Relaxed surfaces of BaLa2O4 (Cmcm)

Miller indices refer to the conventional cell with roughly a = 3.7 Å, b = 11.6 Å, c = 11.9 Å. A slab's termination, or an adsorbate's site, needn't be the most stable one. Unless it was free, the lattice is the bulk crystal's, which may come from another functional.

A (130) slab (8 Ba, 16 La and 32 O atoms), relaxed in r2SCAN:
56
Lattice="8.1161 0 0 0 11.7886 0 0 0 25.8978" pbc="T T F"
O 0.321 2.947 8.027
Ba 5.809 2.947 8.153
O 3.513 1.224 8.575
O 3.513 4.671 8.575
La 1.151 0.895 8.671
La 1.151 5 8.671
O 6.789 0.177 9.088
O 6.789 5.717 9.088
La 4.5 6.654 9.208
La 4.5 11.029 9.208
O 2.053 7.087 9.557
O 5.411 8.841 9.627
O 2.053 10.596 9.557
Ba 8.044 8.841 9.744
O 5.962 2.947 10.644
Ba 3.354 2.947 10.718
O 1.119 1.269 10.992
O 1.119 4.625 10.992
La 6.868 0.89 11.346
La 6.868 5.004 11.346
O 4.503 6.066 11.53
O 4.503 11.617 11.53
La 2.046 6.744 11.865
La 2.046 10.939 11.865
O 7.812 7.17 12.082
O 7.812 10.513 12.082
Ba 5.47 8.841 12.324
O 2.878 8.841 12.552
O 3.603 2.947 13.345
Ba 1.011 2.947 13.574
O 6.786 1.275 13.816
O 6.786 4.619 13.816
La 4.435 0.85 14.033
La 4.435 5.045 14.033
O 1.978 0.171 14.367
O 1.978 5.723 14.367
La 7.729 6.784 14.552
La 7.729 10.899 14.552
O 5.363 7.163 14.906
O 5.363 10.52 14.906
Ba 3.128 8.841 15.18
O 0.519 8.841 15.254
Ba 6.553 2.947 16.153
O 4.428 1.193 16.341
O 1.071 2.947 16.271
O 4.428 4.701 16.341
La 1.981 0.76 16.69
La 1.981 5.135 16.69
O 7.809 6.072 16.81
O 7.809 11.611 16.81
La 5.33 6.789 17.227
La 5.33 10.894 17.227
O 2.968 7.118 17.323
O 2.968 10.565 17.323
Ba 0.672 8.841 17.745
O 6.16 8.841 17.87

A (131) slab (8 Ba, 16 La and 32 O atoms), relaxed in r2SCAN with the first 19 atoms held:
56
Lattice="8.1161 0 0 2.4377 12.0921 0 0 0 26.1472" pbc="T T F"
O 2.116 9.856 11.133
O 5.308 8.095 11.183
O 1.125 3.764 11.334
La 6.861 4.071 11.707
O 4.46 4.847 12.166
La 2.058 5.624 12.625
O 7.794 5.931 12.998
O 3.611 1.6 13.149
Ba 1.013 1.578 13.244
O 9.241 11.931 13.199
La 6.861 11.492 13.401
O 4.46 10.594 13.478
La 2.058 9.695 13.555
Ba 5.469 7.517 13.713
O 2.87 7.496 13.808
O 7.794 9.257 13.758
O 6.803 3.165 13.959
La 4.423 3.472 14.331
O 2.022 4.248 14.791
O 8.439 2.817 8.027
Ba 5.802 2.893 8.114
La 1.205 0.677 8.227
O 3.546 1.021 8.171
La 6.921 10.954 8.349
O 9.434 11.669 8.435
O 7.903 8.932 8.528
Ba 2.169 9.147 8.494
O 4.529 10.487 8.58
O 3.529 4.38 8.921
La 1.16 4.658 9.112
O 6.76 5.243 9.668
La 4.521 6.124 10.049
O 2.111 6.545 10.342
O 6.015 2.201 10.487
O 1.136 0.492 10.572
Ba 3.427 2.191 10.627
La 6.853 0.023 10.785
O 6.89 11.139 10.77
Ba 7.885 8.11 10.947
La 4.512 10.297 10.955
La 7.741 5.118 15.243
O 5.352 5.313 15.724
O 6.825 11.339 15.715
O 1.213 1.019 15.936
Ba 6.699 0.973 15.879
O 2.081 10.104 15.918
La 4.429 10.842 15.952
La 7.743 9.145 16.12
O 5.377 8.765 16.188
O 8.552 7.025 16.303
Ba 3.003 6.986 16.408
O 4.469 2.574 16.538
La 1.913 3.043 16.922
O 7.679 3.505 17.068
La 5.342 4.221 17.716
O 3.184 4.729 17.95
